Relaxed structures from a DFT study of CH3Cl adsorbed on Si-terminated hexagonal MoSi2(10-11)

They can include metastable forms and reference structures, such as a clean host or a free molecule. Learned potentials proposed many of the starting structures, and made any amorphous part.

A slab (CClH3Mo18Si42), relaxed in rev-vdW-DF2 with the first 27 atoms held:
65
Lattice="10.3614 0 0 -1.1248 10.3002 0 0 0 25" pbc="T T F"
Si 4.466 0.665 6
Si 9.451 2.389 6.018
Si 7.545 4.098 6
Si 2.169 5.822 6.018
Si 0.262 7.532 6
Si 5.248 9.255 6.018
Si 1.502 1.751 6.596
Si 4.58 5.184 6.596
Si 7.659 8.617 6.596
Si 7.383 1.099 7.139
Mo 5.476 2.832 7.148
Si 0.1 4.532 7.139
Mo 8.555 6.265 7.148
Si 3.179 7.965 7.139
Mo 1.273 9.699 7.148
Mo 9.818 0.487 7.717
Mo 2.536 3.92 7.717
Mo 5.614 7.354 7.717
Si 3.408 1.566 8.296
Mo 8.417 3.292 8.287
Si 6.487 4.999 8.296
Mo 1.134 6.726 8.287
Si -0.796 8.433 8.296
Mo 4.213 10.159 8.287
Si 0.491 2.657 8.839
Si 3.57 6.09 8.839
Si 6.649 9.524 8.839
Si 1.391 0.372 9.371
Si 6.364 2.105 9.43
Si 4.47 3.806 9.374
Si 9.443 5.539 9.431
Si 7.549 7.24 9.374
Si 2.162 8.971 9.431
Si 8.769 1.48 10.083
Si 1.487 4.918 10.087
Si 4.567 8.344 10.081
Mo 2.344 2.56 10.478
Mo 5.421 5.989 10.477
Mo 8.498 9.424 10.48
Si 4.273 0.843 10.586
Si 7.354 4.273 10.59
Si 0.072 7.707 10.588
Mo 6.7 0.19 11.177
Mo 9.782 3.626 11.181
Mo 2.504 7.062 11.192
Mo 5.259 3.052 11.616
Mo 8.338 6.487 11.615
Mo 1.054 9.923 11.606
Si 0.318 1.282 11.829
Si 3.397 4.713 11.832
Si 6.471 8.146 11.84
Si 7.661 2.406 12.228
Si 0.376 5.844 12.236
Si 3.454 9.282 12.236
Si 8.782 0.02 12.823
Si 3.216 1.728 12.824
Si 1.493 3.452 12.829
Si 6.308 5.171 12.824
Si 4.577 6.881 12.826
Si 9.391 8.6 12.825
H 5.96 1.139 14.794
Cl 3.562 9.518 15.363
H 5.858 10.127 15.496
C 6.042 0.381 15.582
H 5.937 0.831 16.573

A slab (CClH3Mo18Si42), relaxed in rev-vdW-DF2 with the first 27 atoms held:
65
Lattice="10.3614 0 0 -1.1248 10.3002 0 0 0 25" pbc="T T F"
Si 4.466 0.665 6
Si 9.451 2.389 6.018
Si 7.545 4.098 6
Si 2.169 5.822 6.018
Si 0.262 7.532 6
Si 5.248 9.255 6.018
Si 1.502 1.751 6.596
Si 4.58 5.184 6.596
Si 7.659 8.617 6.596
Si 7.383 1.099 7.139
Mo 5.476 2.832 7.148
Si 0.1 4.532 7.139
Mo 8.555 6.265 7.148
Si 3.179 7.965 7.139
Mo 1.273 9.699 7.148
Mo 9.818 0.487 7.717
Mo 2.536 3.92 7.717
Mo 5.614 7.354 7.717
Si 3.408 1.566 8.296
Mo 8.417 3.292 8.287
Si 6.487 4.999 8.296
Mo 1.134 6.726 8.287
Si -0.796 8.433 8.296
Mo 4.213 10.159 8.287
Si 0.491 2.657 8.839
Si 3.57 6.09 8.839
Si 6.649 9.524 8.839
Si 1.391 0.372 9.371
Si 6.365 2.106 9.429
Si 4.47 3.806 9.374
Si 9.444 5.538 9.431
Si 7.549 7.239 9.374
Si 2.162 8.971 9.431
Si 8.77 1.48 10.083
Si 1.487 4.918 10.088
Si 4.568 8.342 10.077
Mo 2.342 2.56 10.479
Mo 5.422 5.987 10.477
Mo 8.499 9.424 10.48
Si 4.272 0.845 10.585
Si 7.355 4.271 10.589
Si 0.073 7.707 10.59
Mo 6.702 0.191 11.171
Mo 9.783 3.626 11.183
Mo 2.504 7.062 11.194
Mo 5.259 3.051 11.615
Mo 8.338 6.487 11.615
Mo 1.054 9.923 11.607
Si 0.316 1.28 11.829
Si 3.397 4.711 11.834
Si 6.467 8.147 11.839
Si 7.659 2.402 12.231
Si 0.376 5.845 12.238
Si 3.457 9.286 12.227
Si 8.769 0.022 12.829
Si 3.224 1.728 12.825
Si 1.496 3.449 12.829
Si 6.311 5.166 12.822
Si 4.582 6.876 12.823
Si 9.378 8.606 12.823
H 1.41 8.969 14.844
Cl 3.692 9.496 15.238
H 2.341 7.554 15.469
C 2.153 8.627 15.577
H 1.849 8.878 16.597

A slab (CClH3Mo18Si42), relaxed in rev-vdW-DF2 with the first 27 atoms held:
65
Lattice="10.3614 0 0 -1.1248 10.3002 0 0 0 25" pbc="T T F"
Si 4.466 0.665 6
Si 9.451 2.389 6.018
Si 7.545 4.098 6
Si 2.169 5.822 6.018
Si 0.262 7.532 6
Si 5.248 9.255 6.018
Si 1.502 1.751 6.596
Si 4.58 5.184 6.596
Si 7.659 8.617 6.596
Si 7.383 1.099 7.139
Mo 5.476 2.832 7.148
Si 0.1 4.532 7.139
Mo 8.555 6.265 7.148
Si 3.179 7.965 7.139
Mo 1.273 9.699 7.148
Mo 9.818 0.487 7.717
Mo 2.536 3.92 7.717
Mo 5.614 7.354 7.717
Si 3.408 1.566 8.296
Mo 8.417 3.292 8.287
Si 6.487 4.999 8.296
Mo 1.134 6.726 8.287
Si -0.796 8.433 8.296
Mo 4.213 10.159 8.287
Si 0.491 2.657 8.839
Si 3.57 6.09 8.839
Si 6.649 9.524 8.839
Si 1.391 0.373 9.374
Si 6.365 2.105 9.431
Si 4.47 3.806 9.374
Si 9.445 5.537 9.431
Si 7.549 7.239 9.371
Si 2.161 8.973 9.429
Si 8.77 1.485 10.088
Si 1.49 4.908 10.077
Si 4.566 8.347 10.083
Mo 2.343 2.554 10.477
Mo 5.42 5.991 10.48
Mo 8.5 9.426 10.479
Si 4.276 0.838 10.589
Si 7.356 4.274 10.59
Si 0.068 7.711 10.585
Mo 6.704 0.192 11.183
Mo 9.787 3.629 11.195
Mo 2.498 7.057 11.171
Mo 5.259 3.054 11.615
Mo 8.337 6.49 11.607
Mo 1.056 9.918 11.615
Si 0.318 1.277 11.833
Si 3.389 4.713 11.839
Si 6.473 8.146 11.829
Si 7.658 2.411 12.238
Si 0.378 5.853 12.228
Si 3.455 9.269 12.231
Si 8.778 0.016 12.829
Si 3.232 1.732 12.822
Si 1.503 3.442 12.823
Si 6.299 5.173 12.823
Si 4.566 6.889 12.829
Si 9.382 8.595 12.825
H 8.655 5.639 14.904
Cl 0.609 6.049 15.242
H 9.557 4.141 15.347
C 9.415 5.205 15.566
H 9.165 5.365 16.619

A slab (CClH3Mo18Si42), relaxed in rev-vdW-DF2 with the first 27 atoms held:
65
Lattice="10.3614 0 0 -1.1248 10.3002 0 0 0 25" pbc="T T F"
Si 4.466 0.665 6
Si 9.451 2.389 6.018
Si 7.545 4.098 6
Si 2.169 5.822 6.018
Si 0.262 7.532 6
Si 5.248 9.255 6.018
Si 1.502 1.751 6.596
Si 4.58 5.184 6.596
Si 7.659 8.617 6.596
Si 7.383 1.099 7.139
Mo 5.476 2.832 7.148
Si 0.1 4.532 7.139
Mo 8.555 6.265 7.148
Si 3.179 7.965 7.139
Mo 1.273 9.699 7.148
Mo 9.818 0.487 7.717
Mo 2.536 3.92 7.717
Mo 5.614 7.354 7.717
Si 3.408 1.566 8.296
Mo 8.417 3.292 8.287
Si 6.487 4.999 8.296
Mo 1.134 6.726 8.287
Si -0.796 8.433 8.296
Mo 4.213 10.159 8.287
Si 0.491 2.657 8.839
Si 3.57 6.09 8.839
Si 6.649 9.524 8.839
Si 1.391 0.372 9.374
Si 6.365 2.105 9.431
Si 4.47 3.806 9.374
Si 9.445 5.537 9.431
Si 7.549 7.239 9.371
Si 2.161 8.972 9.429
Si 8.77 1.485 10.088
Si 1.489 4.909 10.077
Si 4.566 8.347 10.083
Mo 2.343 2.554 10.477
Mo 5.42 5.99 10.48
Mo 8.5 9.426 10.479
Si 4.276 0.838 10.589
Si 7.356 4.274 10.59
Si 0.068 7.711 10.585
Mo 6.704 0.192 11.183
Mo 9.787 3.629 11.194
Mo 2.498 7.057 11.172
Mo 5.259 3.054 11.615
Mo 8.337 6.49 11.607
Mo 1.056 9.918 11.615
Si 0.318 1.277 11.833
Si 3.389 4.713 11.839
Si 6.473 8.146 11.829
Si 7.659 2.411 12.238
Si 0.378 5.853 12.229
Si 3.455 9.269 12.231
Si 8.778 0.016 12.829
Si 3.233 1.732 12.822
Si 1.503 3.442 12.822
Si 6.299 5.173 12.823
Si 4.566 6.889 12.829
Si 9.382 8.595 12.825
H 8.671 5.512 14.865
Cl 0.593 6.043 15.252
H 9.624 4.079 15.406
C 9.428 5.144 15.569
H 9.137 5.341 16.605

A slab (CClH3Mo18Si42), relaxed in rev-vdW-DF2 with the first 27 atoms held:
65
Lattice="10.3614 0 0 -1.1248 10.3002 0 0 0 25" pbc="T T F"
Si 4.466 0.665 6
Si 9.451 2.389 6.018
Si 7.545 4.098 6
Si 2.169 5.822 6.018
Si 0.262 7.532 6
Si 5.248 9.255 6.018
Si 1.502 1.751 6.596
Si 4.58 5.184 6.596
Si 7.659 8.617 6.596
Si 7.383 1.099 7.139
Mo 5.476 2.832 7.148
Si 0.1 4.532 7.139
Mo 8.555 6.265 7.148
Si 3.179 7.965 7.139
Mo 1.273 9.699 7.148
Mo 9.818 0.487 7.717
Mo 2.536 3.92 7.717
Mo 5.614 7.354 7.717
Si 3.408 1.566 8.296
Mo 8.417 3.292 8.287
Si 6.487 4.999 8.296
Mo 1.134 6.726 8.287
Si -0.796 8.433 8.296
Mo 4.213 10.159 8.287
Si 0.491 2.657 8.839
Si 3.57 6.09 8.839
Si 6.649 9.524 8.839
Si 1.391 0.373 9.374
Si 6.365 2.105 9.431
Si 4.47 3.806 9.374
Si 9.445 5.538 9.431
Si 7.549 7.239 9.371
Si 2.161 8.972 9.43
Si 8.769 1.484 10.087
Si 1.488 4.911 10.082
Si 4.565 8.347 10.083
Mo 2.343 2.555 10.477
Mo 5.419 5.991 10.48
Mo 8.501 9.427 10.478
Si 4.275 0.839 10.59
Si 7.355 4.274 10.588
Si 0.069 7.709 10.587
Mo 6.704 0.193 11.181
Mo 9.786 3.629 11.192
Mo 2.497 7.057 11.177
Mo 5.259 3.054 11.615
Mo 8.336 6.49 11.606
Mo 1.055 9.919 11.616
Si 0.318 1.28 11.832
Si 3.392 4.712 11.84
Si 6.476 8.149 11.829
Si 7.658 2.41 12.236
Si 0.375 5.849 12.236
Si 3.457 9.272 12.228
Si 8.776 0.019 12.829
Si 3.229 1.738 12.824
Si 1.498 3.448 12.826
Si 6.312 5.167 12.826
Si 4.578 6.887 12.824
Si 9.374 8.595 12.823
H 1.731 8.019 14.806
Cl 0.477 6.082 15.367
H 2.77 6.704 15.477
C 1.827 7.252 15.583
H 1.733 7.687 16.582
